Relaxed structures from a DFT study of these cases:
- butylphosphonic acid adsorbed on bare cubic TaN(100), distorted
- the reaction BuPO3H2 → O2P(OH)Bu* + H* (by O-H scission, with the H going to the surface's N; BuPO3H2 = butylphosphonic acid) on bare cubic TaN(100), distorted
- the reaction BuPO3H2 → O2P(OH)Bu* + H* (by O-H scission, on the surface's metal atoms; BuPO3H2 = butylphosphonic acid) on bare cubic TaN(100), distorted

They can include metastable forms and reference structures, such as a clean host or a free molecule. Learned potentials proposed many of the starting structures, and made any amorphous part.

A slab (48 N and 48 Ta atoms), relaxed in r2SCAN+rVV10 with the first 32 atoms held:
96
Lattice="12.4087 0 0 0 12.4087 0 0 0 27.5" pbc="T T F"
N 0 0 6
N 3.102 0 6
N 6.204 0 6
N 9.306 0 6
Ta 1.551 1.551 6
Ta 4.653 1.551 6
Ta 7.755 1.551 6
Ta 10.858 1.551 6
N 0 3.102 6
N 3.102 3.102 6
N 6.204 3.102 6
N 9.306 3.102 6
Ta 1.551 4.653 6
Ta 4.653 4.653 6
Ta 7.755 4.653 6
Ta 10.858 4.653 6
N 0 6.204 6
N 3.102 6.204 6
N 6.204 6.204 6
N 9.306 6.204 6
Ta 1.551 7.755 6
Ta 4.653 7.755 6
Ta 7.755 7.755 6
Ta 10.858 7.755 6
N 0 9.306 6
N 3.102 9.306 6
N 6.204 9.306 6
N 9.306 9.306 6
Ta 1.551 10.858 6
Ta 4.653 10.858 6
Ta 7.755 10.858 6
Ta 10.858 10.858 6
N 4.607 1.362 8.102
N 10.846 1.38 8.145
N 1.596 1.74 8.102
N 7.768 1.722 8.146
Ta 9.449 3.104 8.114
N 1.596 4.464 8.102
N 7.764 4.483 8.144
N 4.607 4.842 8.102
N 10.851 4.826 8.145
Ta 9.166 6.205 8.115
N 4.607 7.567 8.103
N 10.847 7.585 8.146
N 1.599 7.945 8.103
N 7.765 7.926 8.147
Ta 9.447 9.307 8.114
N 1.598 10.67 8.102
N 7.763 10.687 8.145
N 4.607 11.047 8.102
N 10.849 11.028 8.145
Ta 9.165 12.407 8.115
Ta 0.149 0 8.194
Ta 2.886 0.001 8.161
Ta 6.293 0.002 8.23
Ta 3.319 3.102 8.161
Ta 6.057 3.101 8.194
Ta 12.319 3.101 8.23
Ta 0.15 6.206 8.194
Ta 2.885 6.204 8.161
Ta 6.293 6.205 8.231
Ta 3.32 9.307 8.16
Ta 6.055 9.306 8.194
Ta 12.321 9.306 8.229
Ta 7.627 1.434 10.245
Ta 4.773 1.471 10.222
Ta 1.432 1.629 10.221
Ta 10.983 1.669 10.243
Ta 10.985 4.538 10.243
Ta 1.431 4.575 10.221
Ta 4.774 4.732 10.222
Ta 7.628 4.77 10.243
Ta 7.629 7.637 10.244
Ta 4.773 7.678 10.222
Ta 1.431 7.835 10.223
Ta 10.985 7.874 10.244
Ta 10.986 10.741 10.243
Ta 1.431 10.778 10.222
Ta 4.773 10.935 10.221
Ta 7.628 10.974 10.243
N 9.297 0.001 10.347
N 9.317 3.103 10.348
N 9.297 6.204 10.349
N 9.317 9.307 10.347
N 3.067 0 10.362
N 3.137 3.103 10.362
N 3.068 6.204 10.362
N 3.138 9.307 10.363
N 12.377 0 10.543
N 6.237 3.102 10.543
N 12.376 6.205 10.543
N 6.238 9.306 10.544
N 6.178 0 10.917
N 0.026 3.101 10.916
N 6.178 6.205 10.919
N 0.026 9.306 10.922

A slab (4 C, 11 H, 48 N, 3 O, 1 P and 48 Ta atoms), relaxed in r2SCAN+rVV10 with the first 32 atoms held:
115
Lattice="12.4087 0 0 0 12.4087 0 0 0 27.5" pbc="T T F"
N 0 0 6
N 3.102 0 6
N 6.204 0 6
N 9.306 0 6
Ta 1.551 1.551 6
Ta 4.653 1.551 6
Ta 7.755 1.551 6
Ta 10.858 1.551 6
N 0 3.102 6
N 3.102 3.102 6
N 6.204 3.102 6
N 9.306 3.102 6
Ta 1.551 4.653 6
Ta 4.653 4.653 6
Ta 7.755 4.653 6
Ta 10.858 4.653 6
N 0 6.204 6
N 3.102 6.204 6
N 6.204 6.204 6
N 9.306 6.204 6
Ta 1.551 7.755 6
Ta 4.653 7.755 6
Ta 7.755 7.755 6
Ta 10.858 7.755 6
N 0 9.306 6
N 3.102 9.306 6
N 6.204 9.306 6
N 9.306 9.306 6
Ta 1.551 10.858 6
Ta 4.653 10.858 6
Ta 7.755 10.858 6
Ta 10.858 10.858 6
N 4.585 1.389 8.107
N 10.851 1.354 8.099
N 1.576 1.752 8.114
Ta 3.287 3.121 8.146
Ta 9.48 3.077 8.147
N 7.772 4.448 8.13
N 1.543 4.482 8.113
N 4.631 4.834 8.102
N 10.811 4.807 8.087
Ta 2.895 6.205 8.131
Ta 9.132 6.185 8.127
N 4.62 7.555 8.103
N 10.791 7.62 8.098
N 1.549 7.927 8.115
N 7.787 7.941 8.142
Ta 9.447 9.377 8.119
N 1.575 10.652 8.131
N 4.603 11.013 8.106
N 10.886 11.05 8.114
Ta 2.919 12.404 8.135
Ta 9.157 12.374 8.123
Ta 0.142 0 8.23
Ta 6.273 0.002 8.227
N 7.783 1.696 8.158
Ta 6.071 3.081 8.202
Ta 12.267 3.125 8.243
Ta 6.304 6.2 8.224
Ta 3.292 9.281 8.156
Ta 6.062 9.297 8.204
N 7.725 10.691 8.152
Ta 0.07 6.193 8.256
Ta 12.29 9.293 8.255
Ta 1.461 1.436 10.209
Ta 4.771 1.453 10.228
Ta 10.922 1.589 10.193
Ta 4.774 4.696 10.206
Ta 7.652 4.757 10.229
Ta 4.759 7.709 10.209
Ta 7.641 7.664 10.238
Ta 10.912 7.778 10.219
Ta 10.941 10.809 10.213
Ta 1.442 10.89 10.226
Ta 4.76 10.935 10.229
Ta 7.603 1.43 10.259
N 3.11 3.114 10.301
N 9.325 3.103 10.324
Ta 1.494 4.667 10.34
Ta 10.988 4.71 10.336
Ta 1.455 7.668 10.327
N 3.123 9.291 10.326
N 9.314 9.292 10.327
Ta 7.605 10.975 10.253
N 9.286 -0.001 10.383
N 3.127 6.197 10.361
N 9.292 6.213 10.396
N 3.081 12.392 10.434
N 0.056 3.042 10.548
N 6.239 3.095 10.556
N 0.028 9.303 10.637
N 6.232 9.307 10.568
N 12.337 12.401 10.68
N 6.174 6.206 10.84
N 6.175 12.403 10.986
N 12.256 6.362 11.142
O 1.414 4.812 12.481
O 11.231 4.755 12.513
O 1.467 7.363 12.518
P 0.342 5.9 12.66
H 11.408 3.89 12.906
H 2.334 7.186 12.905
H 11.47 6.981 14.331
C 12.304 6.271 14.38
H 11.889 5.345 14.783
H 1.303 7.8 14.961
H 1.901 6.157 15.17
C 1.015 6.794 15.275
C 0.594 6.826 16.742
H 12.102 7.44 16.842
H 0.315 5.817 17.061
H 1.966 8.387 17.361
H 2.595 6.754 17.574
C 1.694 7.368 17.644
H 1.382 7.384 18.689

A slab (4 C, 11 H, 48 N, 3 O, 1 P and 48 Ta atoms), relaxed in r2SCAN+rVV10 with the first 32 atoms held:
115
Lattice="12.4087 0 0 0 12.4087 0 0 0 27.5" pbc="T T F"
N 0 0 6
N 3.102 0 6
N 6.204 0 6
N 9.306 0 6
Ta 1.551 1.551 6
Ta 4.653 1.551 6
Ta 7.755 1.551 6
Ta 10.858 1.551 6
N 0 3.102 6
N 3.102 3.102 6
N 6.204 3.102 6
N 9.306 3.102 6
Ta 1.551 4.653 6
Ta 4.653 4.653 6
Ta 7.755 4.653 6
Ta 10.858 4.653 6
N 0 6.204 6
N 3.102 6.204 6
N 6.204 6.204 6
N 9.306 6.204 6
Ta 1.551 7.755 6
Ta 4.653 7.755 6
Ta 7.755 7.755 6
Ta 10.858 7.755 6
N 0 9.306 6
N 3.102 9.306 6
N 6.204 9.306 6
N 9.306 9.306 6
Ta 1.551 10.858 6
Ta 4.653 10.858 6
Ta 7.755 10.858 6
Ta 10.858 10.858 6
N 4.61 1.354 8.098
N 10.833 1.396 8.145
N 1.606 1.744 8.097
N 7.791 1.696 8.134
Ta 9.44 3.137 8.114
N 1.599 4.469 8.104
N 7.731 4.491 8.126
N 4.61 4.832 8.084
N 10.875 4.833 8.143
Ta 9.168 6.168 8.125
N 4.603 7.57 8.088
N 10.832 7.599 8.145
N 7.774 7.904 8.126
N 1.602 7.95 8.103
Ta 9.447 9.347 8.106
N 1.586 10.68 8.104
N 4.615 11.04 8.107
N 10.891 11.032 8.137
Ta 9.182 12.366 8.113
Ta 0.161 0.014 8.201
Ta 2.892 0 8.162
Ta 3.328 3.095 8.158
Ta 6.052 3.103 8.195
Ta 12.327 3.105 8.231
Ta 0.151 6.215 8.19
Ta 2.892 6.21 8.161
Ta 3.318 9.315 8.165
Ta 6.043 9.292 8.198
Ta 12.325 9.305 8.24
N 7.742 10.674 8.158
Ta 6.295 12.396 8.238
Ta 6.262 6.186 8.279
Ta 4.775 1.447 10.216
Ta 7.635 1.41 10.236
Ta 1.429 1.625 10.219
Ta 10.985 1.671 10.242
Ta 10.982 4.541 10.241
Ta 1.42 4.578 10.222
Ta 7.707 7.715 10.208
Ta 1.423 7.833 10.221
Ta 10.984 7.858 10.24
Ta 10.969 10.742 10.234
Ta 1.431 10.792 10.222
Ta 4.778 10.932 10.229
N 3.137 3.105 10.331
N 9.313 3.1 10.339
Ta 4.744 4.703 10.317
Ta 7.64 4.756 10.334
N 3.043 6.207 10.335
Ta 4.761 7.666 10.311
N 3.124 9.303 10.345
Ta 7.626 10.968 10.252
N 9.323 6.213 10.355
N 9.304 9.299 10.353
N 3.066 12.407 10.377
N 9.308 12.398 10.354
N 12.371 0.003 10.547
N 6.253 3.056 10.478
N 12.378 6.208 10.549
N 6.251 9.317 10.547
N 0.026 3.101 10.921
N 0.025 9.313 10.902
N 6.187 12.405 10.936
N 6.333 6.346 11.115
O 4.807 4.802 12.469
O 7.39 4.809 12.522
O 4.745 7.388 12.495
P 5.873 5.891 12.66
H 7.267 3.941 12.927
H 3.871 7.218 12.869
C 6.218 6.322 14.39
H 6.912 7.17 14.365
H 5.277 6.713 14.784
H 7.766 4.94 14.981
H 6.133 4.3 15.14
C 6.747 5.198 15.276
C 6.735 5.591 16.751
H 7.324 6.505 16.883
H 5.712 5.84 17.051
H 8.314 4.246 17.381
H 6.693 3.574 17.543
C 7.282 4.487 17.645
H 7.266 4.779 18.695

A slab (4 C, 11 H, 48 N, 3 O, 1 P and 48 Ta atoms), relaxed in r2SCAN+rVV10 with the first 32 atoms held:
115
Lattice="12.4087 0 0 0 12.4087 0 0 0 27.5" pbc="T T F"
N 0 0 6
N 3.102 0 6
N 6.204 0 6
N 9.306 0 6
Ta 1.551 1.551 6
Ta 4.653 1.551 6
Ta 7.755 1.551 6
Ta 10.858 1.551 6
N 0 3.102 6
N 3.102 3.102 6
N 6.204 3.102 6
N 9.306 3.102 6
Ta 1.551 4.653 6
Ta 4.653 4.653 6
Ta 7.755 4.653 6
Ta 10.858 4.653 6
N 0 6.204 6
N 3.102 6.204 6
N 6.204 6.204 6
N 9.306 6.204 6
Ta 1.551 7.755 6
Ta 4.653 7.755 6
Ta 7.755 7.755 6
Ta 10.858 7.755 6
N 0 9.306 6
N 3.102 9.306 6
N 6.204 9.306 6
N 9.306 9.306 6
Ta 1.551 10.858 6
Ta 4.653 10.858 6
Ta 7.755 10.858 6
Ta 10.858 10.858 6
N 10.838 1.342 8.128
N 1.581 1.729 8.108
N 7.814 1.71 8.112
Ta 3.303 3.087 8.131
Ta 9.482 3.083 8.138
N 1.578 4.449 8.11
N 7.826 4.514 8.102
N 4.63 4.826 8.129
N 10.828 4.84 8.143
Ta 2.893 6.185 8.145
Ta 9.155 6.261 8.124
N 4.606 7.551 8.13
N 1.596 7.917 8.104
N 7.743 7.947 8.117
Ta 9.467 9.288 8.122
N 1.601 10.696 8.11
N 7.751 10.656 8.072
N 10.842 11.014 8.149
N 4.649 11.053 8.084
Ta 2.928 0.013 8.153
Ta 6.358 0.031 8.215
N 4.66 1.383 8.159
Ta 6.151 3.081 8.244
Ta 12.307 3.095 8.227
Ta 0.134 6.197 8.202
Ta 6.316 6.199 8.222
N 10.867 7.586 8.156
Ta 3.27 9.309 8.152
Ta 6.062 9.297 8.228
Ta 12.33 9.307 8.222
Ta 0.136 12.392 8.204
Ta 9.128 12.383 8.151
Ta 1.441 1.582 10.211
Ta 10.965 1.651 10.228
Ta 1.45 4.604 10.215
Ta 4.744 4.606 10.223
Ta 7.655 4.638 10.219
Ta 10.969 4.562 10.241
Ta 7.649 7.696 10.209
Ta 1.443 7.832 10.226
Ta 4.749 7.778 10.224
Ta 4.691 10.722 10.183
Ta 1.44 10.759 10.23
Ta 7.706 10.878 10.167
N 9.284 0.001 10.306
N 3.081 6.185 10.33
N 9.282 6.188 10.322
Ta 11.003 7.869 10.254
Ta 11.011 10.737 10.255
N 3.091 12.404 10.303
Ta 4.791 1.636 10.403
Ta 7.614 1.635 10.38
N 3.11 3.102 10.399
N 9.316 3.115 10.417
N 9.324 9.296 10.378
N 6.145 12.342 10.442
N 3.109 9.273 10.468
N 12.377 6.2 10.567
N 12.377 12.398 10.556
N 6.161 6.195 10.673
N 6.255 9.303 10.659
N 0.034 3.101 10.829
N 0.022 9.299 10.983
N 6.206 3.303 11.176
H 6.174 3.353 12.204
O 7.491 1.31 12.492
O 4.904 1.369 12.522
H 7.959 10.976 12.676
H 5.459 11.103 12.892
H 9.166 8.793 13.047
P 6.194 0.932 13.211
H 6.669 8.936 13.367
C 6.113 11.592 13.624
C 7.469 10.898 13.667
C 8.71 8.725 14.039
C 7.362 9.432 14.059
H 8.611 7.667 14.29
H 8.151 11.429 14.339
H 5.609 11.52 14.593
O 6.272 1.6 14.662
H 6.865 2.359 14.674
H 9.406 9.176 14.751
H 6.91 9.361 15.054

A slab (4 C, 11 H, 48 N, 3 O, 1 P and 48 Ta atoms), relaxed in r2SCAN+rVV10 with the first 32 atoms held:
115
Lattice="12.4087 0 0 0 12.4087 0 0 0 27.5" pbc="T T F"
N 0 0 6
N 3.102 0 6
N 6.204 0 6
N 9.306 0 6
Ta 1.551 1.551 6
Ta 4.653 1.551 6
Ta 7.755 1.551 6
Ta 10.858 1.551 6
N 0 3.102 6
N 3.102 3.102 6
N 6.204 3.102 6
N 9.306 3.102 6
Ta 1.551 4.653 6
Ta 4.653 4.653 6
Ta 7.755 4.653 6
Ta 10.858 4.653 6
N 0 6.204 6
N 3.102 6.204 6
N 6.204 6.204 6
N 9.306 6.204 6
Ta 1.551 7.755 6
Ta 4.653 7.755 6
Ta 7.755 7.755 6
Ta 10.858 7.755 6
N 0 9.306 6
N 3.102 9.306 6
N 6.204 9.306 6
N 9.306 9.306 6
Ta 1.551 10.858 6
Ta 4.653 10.858 6
Ta 7.755 10.858 6
Ta 10.858 10.858 6
N 4.605 1.367 8.103
N 10.837 1.385 8.121
N 1.566 1.749 8.093
N 7.788 1.706 8.142
Ta 3.303 3.094 8.15
Ta 9.451 3.119 8.115
N 1.55 4.452 8.089
N 4.608 4.818 8.12
N 10.868 4.837 8.141
Ta 9.166 6.186 8.115
N 4.585 7.582 8.118
N 10.833 7.598 8.145
N 1.616 7.944 8.108
N 7.775 7.914 8.146
Ta 3.315 9.336 8.147
Ta 9.453 9.34 8.108
N 1.589 10.684 8.097
N 10.878 11.034 8.147
N 4.614 11.056 8.105
Ta 9.172 12.379 8.116
Ta 0.151 0.01 8.219
Ta 2.893 0.014 8.152
Ta 6.047 3.097 8.189
N 7.743 4.485 8.166
Ta 0.156 6.213 8.205
Ta 2.881 6.183 8.164
Ta 6.254 6.187 8.242
Ta 6.056 9.307 8.191
Ta 12.327 9.309 8.235
N 7.75 10.682 8.151
Ta 6.29 12.404 8.236
Ta 12.302 3.114 8.27
Ta 7.624 1.429 10.241
Ta 4.781 1.462 10.217
Ta 1.435 1.557 10.206
Ta 10.94 1.646 10.221
Ta 10.97 4.56 10.237
Ta 7.631 4.761 10.248
Ta 4.784 7.666 10.226
Ta 7.65 7.667 10.227
Ta 1.428 7.852 10.224
Ta 10.983 7.871 10.241
Ta 10.976 10.749 10.244
Ta 1.432 10.798 10.218
Ta 4.766 10.928 10.225
N 3.131 3.084 10.271
N 9.303 3.118 10.349
Ta 1.482 4.634 10.301
N 3.077 6.255 10.336
N 3.141 9.296 10.345
N 9.305 9.3 10.345
Ta 7.626 10.967 10.251
Ta 4.777 4.751 10.351
N 9.306 6.208 10.355
N 3.069 12.403 10.381
N 9.3 12.405 10.362
N 6.248 3.085 10.524
N 12.36 6.229 10.543
N 6.24 9.311 10.564
N 12.358 12.404 10.584
N 0.022 3.067 10.742
N 0.022 9.319 10.921
N 6.182 12.402 10.936
N 6.269 6.262 11.222
H 6.258 6.245 12.252
O 4.393 4.61 12.425
O 1.8 4.656 12.398
H 2.266 1.848 12.995
H 4.026 1.871 13.045
P 3.089 4.656 13.2
H 2.261 11.717 13.298
H 4.025 11.73 13.325
C 3.127 1.934 13.676
H 2.375 6.563 13.876
C 3.133 11.828 13.951
O 3.097 5.969 14.113
C 3.088 3.297 14.365
C 3.113 0.768 14.656
H 3.128 11.002 14.663
H 2.189 3.394 14.981
H 3.953 3.426 15.022
H 2.224 0.845 15.291
H 3.978 0.852 15.323

A slab (4 C, 11 H, 48 N, 3 O, 1 P and 48 Ta atoms), relaxed in r2SCAN+rVV10 with the first 32 atoms held:
115
Lattice="12.4087 0 0 0 12.4087 0 0 0 27.5" pbc="T T F"
N 0 0 6
N 3.102 0 6
N 6.204 0 6
N 9.306 0 6
Ta 1.551 1.551 6
Ta 4.653 1.551 6
Ta 7.755 1.551 6
Ta 10.858 1.551 6
N 0 3.102 6
N 3.102 3.102 6
N 6.204 3.102 6
N 9.306 3.102 6
Ta 1.551 4.653 6
Ta 4.653 4.653 6
Ta 7.755 4.653 6
Ta 10.858 4.653 6
N 0 6.204 6
N 3.102 6.204 6
N 6.204 6.204 6
N 9.306 6.204 6
Ta 1.551 7.755 6
Ta 4.653 7.755 6
Ta 7.755 7.755 6
Ta 10.858 7.755 6
N 0 9.306 6
N 3.102 9.306 6
N 6.204 9.306 6
N 9.306 9.306 6
Ta 1.551 10.858 6
Ta 4.653 10.858 6
Ta 7.755 10.858 6
Ta 10.858 10.858 6
N 4.644 1.367 8.125
N 10.842 1.358 8.125
N 1.606 1.711 8.115
N 7.808 1.698 8.133
Ta 9.491 3.1 8.113
N 1.607 4.488 8.116
N 7.809 4.501 8.133
N 4.644 4.832 8.125
N 10.842 4.841 8.125
N 4.63 7.568 8.138
N 10.847 7.568 8.136
N 1.59 7.931 8.1
N 7.806 7.93 8.1
Ta 3.287 9.303 8.133
Ta 9.495 9.303 8.144
N 1.59 10.677 8.101
N 7.806 10.677 8.101
N 4.628 11.039 8.139
N 10.847 11.039 8.136
Ta 3.282 3.1 8.168
Ta 6.187 3.099 8.247
Ta 12.348 3.1 8.202
Ta 0.14 6.205 8.191
Ta 2.918 6.212 8.151
Ta 6.35 6.202 8.199
Ta 9.122 6.211 8.165
Ta 6.123 9.304 8.205
Ta 12.317 9.304 8.217
Ta 0.14 12.403 8.19
Ta 2.918 12.396 8.151
Ta 6.349 12.404 8.199
Ta 9.121 12.397 8.165
Ta 4.728 1.615 10.217
Ta 11.016 1.641 10.221
Ta 1.434 1.66 10.237
Ta 1.435 4.537 10.237
Ta 4.728 4.579 10.217
Ta 11.016 4.556 10.222
Ta 1.455 7.813 10.211
Ta 7.65 7.829 10.215
Ta 10.994 7.849 10.238
Ta 4.799 7.853 10.241
Ta 4.8 10.75 10.244
Ta 1.455 10.792 10.211
Ta 7.65 10.773 10.216
Ta 10.994 10.757 10.238
N 3.097 0.007 10.305
N 9.304 0.002 10.272
N 9.381 3.098 10.317
N 3.098 6.189 10.305
N 9.304 6.194 10.272
Ta 7.641 1.658 10.384
Ta 7.642 4.537 10.384
N 3.139 9.302 10.411
N 9.338 9.302 10.422
N 3.107 3.098 10.474
N 6.171 6.201 10.547
N 6.171 12.401 10.548
N 12.402 6.202 10.552
N 12.401 12.404 10.552
N 0.034 9.303 10.889
N 6.229 9.301 10.938
N 12.382 3.099 11.02
N 6.008 3.097 11.172
H 5.96 3.097 12.199
O 8.041 1.814 12.458
O 8.043 4.381 12.457
H 10.625 3.094 12.795
P 8.45 3.098 13.188
O 9.996 3.097 13.542
H 5.836 2.239 14.237
H 5.859 4.003 14.225
C 6.197 3.121 14.782
C 7.724 3.102 14.822
H 8.092 2.216 15.345
H 8.112 3.979 15.347
H 3.66 2.286 15.574
H 3.69 4.048 15.562
C 4.043 3.164 16.099
C 5.563 3.139 16.168
H 5.898 2.26 16.728
H 5.927 4.013 16.717
H 3.596 3.179 17.094

A slab (4 C, 11 H, 48 N, 3 O, 1 P and 48 Ta atoms), relaxed in r2SCAN+rVV10 with the first 32 atoms held:
115
Lattice="12.4087 0 0 0 12.4087 0 0 0 27.5" pbc="T T F"
N 0 0 6
N 3.102 0 6
N 6.204 0 6
N 9.306 0 6
Ta 1.551 1.551 6
Ta 4.653 1.551 6
Ta 7.755 1.551 6
Ta 10.858 1.551 6
N 0 3.102 6
N 3.102 3.102 6
N 6.204 3.102 6
N 9.306 3.102 6
Ta 1.551 4.653 6
Ta 4.653 4.653 6
Ta 7.755 4.653 6
Ta 10.858 4.653 6
N 0 6.204 6
N 3.102 6.204 6
N 6.204 6.204 6
N 9.306 6.204 6
Ta 1.551 7.755 6
Ta 4.653 7.755 6
Ta 7.755 7.755 6
Ta 10.858 7.755 6
N 0 9.306 6
N 3.102 9.306 6
N 6.204 9.306 6
N 9.306 9.306 6
Ta 1.551 10.858 6
Ta 4.653 10.858 6
Ta 7.755 10.858 6
Ta 10.858 10.858 6
N 4.617 1.356 8.099
N 10.826 1.395 8.142
N 1.6 1.74 8.103
N 7.791 1.706 8.134
Ta 9.445 3.139 8.111
N 1.601 4.467 8.101
N 7.734 4.495 8.118
N 4.608 4.833 8.087
N 10.877 4.839 8.138
Ta 9.16 6.187 8.124
N 4.603 7.581 8.093
N 10.846 7.595 8.137
N 7.763 7.901 8.113
N 1.607 7.953 8.113
Ta 3.303 9.342 8.131
Ta 9.447 9.327 8.111
N 1.58 10.688 8.097
N 4.626 11.054 8.105
Ta 9.174 12.367 8.114
Ta 0.153 0.017 8.207
Ta 2.899 0.004 8.163
Ta 3.322 3.092 8.167
Ta 6.046 3.11 8.19
Ta 12.326 3.106 8.227
Ta 0.157 6.217 8.193
Ta 2.894 6.206 8.158
Ta 6.071 9.293 8.218
Ta 12.324 9.308 8.239
N 7.749 10.67 8.156
N 10.881 11.03 8.15
Ta 6.302 12.394 8.24
Ta 6.282 6.18 8.287
Ta 4.765 1.445 10.213
Ta 7.628 1.408 10.231
Ta 1.43 1.627 10.222
Ta 10.984 1.674 10.238
Ta 1.437 4.581 10.219
Ta 10.996 4.554 10.235
Ta 1.432 7.839 10.228
Ta 4.714 7.752 10.21
Ta 10.987 7.869 10.236
Ta 10.982 10.746 10.246
Ta 1.439 10.793 10.218
Ta 4.764 10.907 10.226
N 3.136 3.098 10.342
N 9.313 3.12 10.327
Ta 4.792 4.738 10.338
Ta 7.689 4.73 10.349
N 9.354 6.206 10.308
Ta 7.671 7.645 10.308
N 9.316 9.302 10.342
Ta 7.63 10.953 10.255
N 3.07 6.211 10.355
N 3.139 9.298 10.368
N 3.065 12.407 10.383
N 9.305 12.406 10.352
N 6.24 3.054 10.473
N 12.389 6.215 10.549
N 12.372 0.007 10.551
N 6.233 9.312 10.594
N 0.032 3.105 10.914
N 0.026 9.316 10.917
N 6.175 12.394 10.903
N 6.076 6.341 11.112
O 5.018 4.768 12.502
O 7.623 4.852 12.488
O 7.701 7.365 12.526
P 6.561 5.943 12.664
H 5.193 3.899 12.884
H 7.396 8.154 12.991
H 5.046 6.741 14.305
C 6.039 6.284 14.373
H 5.873 5.288 14.796
H 6.985 8.143 14.965
H 7.998 6.725 15.173
C 6.972 7.09 15.27
C 6.536 7.025 16.731
H 5.498 7.362 16.814
H 6.547 5.98 17.059
H 7.405 8.914 17.346
H 8.466 7.526 17.581
C 7.429 7.861 17.637
H 7.112 7.797 18.679

A slab (4 C, 11 H, 48 N, 3 O, 1 P and 48 Ta atoms), relaxed in r2SCAN+rVV10 with the first 32 atoms held:
115
Lattice="12.4087 0 0 0 12.4087 0 0 0 27.5" pbc="T T F"
N 0 0 6
N 3.102 0 6
N 6.204 0 6
N 9.306 0 6
Ta 1.551 1.551 6
Ta 4.653 1.551 6
Ta 7.755 1.551 6
Ta 10.858 1.551 6
N 0 3.102 6
N 3.102 3.102 6
N 6.204 3.102 6
N 9.306 3.102 6
Ta 1.551 4.653 6
Ta 4.653 4.653 6
Ta 7.755 4.653 6
Ta 10.858 4.653 6
N 0 6.204 6
N 3.102 6.204 6
N 6.204 6.204 6
N 9.306 6.204 6
Ta 1.551 7.755 6
Ta 4.653 7.755 6
Ta 7.755 7.755 6
Ta 10.858 7.755 6
N 0 9.306 6
N 3.102 9.306 6
N 6.204 9.306 6
N 9.306 9.306 6
Ta 1.551 10.858 6
Ta 4.653 10.858 6
Ta 7.755 10.858 6
Ta 10.858 10.858 6
Ta 9.158 0.009 8.105
N 4.613 1.367 8.096
N 10.839 1.385 8.145
N 1.593 1.743 8.1
N 7.752 1.721 8.14
Ta 9.436 3.103 8.116
N 1.594 4.461 8.1
N 7.752 4.482 8.141
N 4.612 4.836 8.096
N 10.839 4.82 8.145
Ta 9.157 6.194 8.106
N 4.607 7.565 8.098
N 10.853 7.588 8.135
N 1.601 7.925 8.134
N 7.767 7.928 8.145
Ta 9.449 9.307 8.12
N 1.602 10.688 8.135
N 7.767 10.684 8.145
N 4.607 11.048 8.098
N 10.854 11.026 8.136
Ta 0.155 0 8.193
Ta 2.881 0.009 8.16
Ta 6.291 -0.001 8.232
Ta 3.314 3.101 8.159
Ta 6.045 3.102 8.208
Ta 12.314 3.102 8.233
Ta 0.155 6.204 8.193
Ta 2.881 6.196 8.16
Ta 6.291 6.205 8.232
Ta 3.312 9.307 8.155
Ta 6.061 9.306 8.187
Ta 12.376 9.307 8.264
Ta 7.639 1.43 10.238
Ta 4.779 1.492 10.218
Ta 1.434 1.632 10.219
Ta 10.99 1.667 10.243
Ta 10.99 4.538 10.243
Ta 1.434 4.573 10.219
Ta 4.778 4.711 10.218
Ta 7.639 4.772 10.238
Ta 4.782 7.651 10.21
Ta 7.626 7.655 10.241
Ta 10.938 7.837 10.215
Ta 10.938 10.775 10.216
Ta 4.782 10.96 10.209
Ta 7.626 10.956 10.241
N 3.079 6.206 10.318
N 9.303 6.213 10.343
N 3.176 9.307 10.298
N 3.079 12.406 10.318
N 9.303 12.399 10.343
N 3.14 3.102 10.378
N 9.32 3.102 10.351
Ta 1.419 7.875 10.385
N 9.282 9.305 10.361
Ta 1.418 10.739 10.387
N 12.363 0.004 10.54
N 12.364 6.202 10.54
N 6.256 3.101 10.555
N 6.216 9.305 10.564
N 6.182 0.009 10.907
N 0.023 3.103 10.921
N 6.182 6.194 10.908
N 12.206 9.306 11.181
H 12.167 9.305 12.211
O 1.807 8.024 12.462
H 4.334 9.287 12.544
O 1.801 10.592 12.468
P 2.257 9.308 13.164
O 3.834 9.311 13.379
C 1.671 9.293 14.849
H 0.585 9.422 14.801
H 1.648 7.15 15.063
H 2.075 10.181 15.344
H 3.119 7.907 15.643
C 2.031 8.016 15.611
C 1.474 8.014 17.029
H 0.386 8.136 16.988
H 1.422 5.861 17.272
H 1.859 8.885 17.571
C 1.822 6.739 17.784
H 2.904 6.612 17.859
H 1.416 6.749 18.796
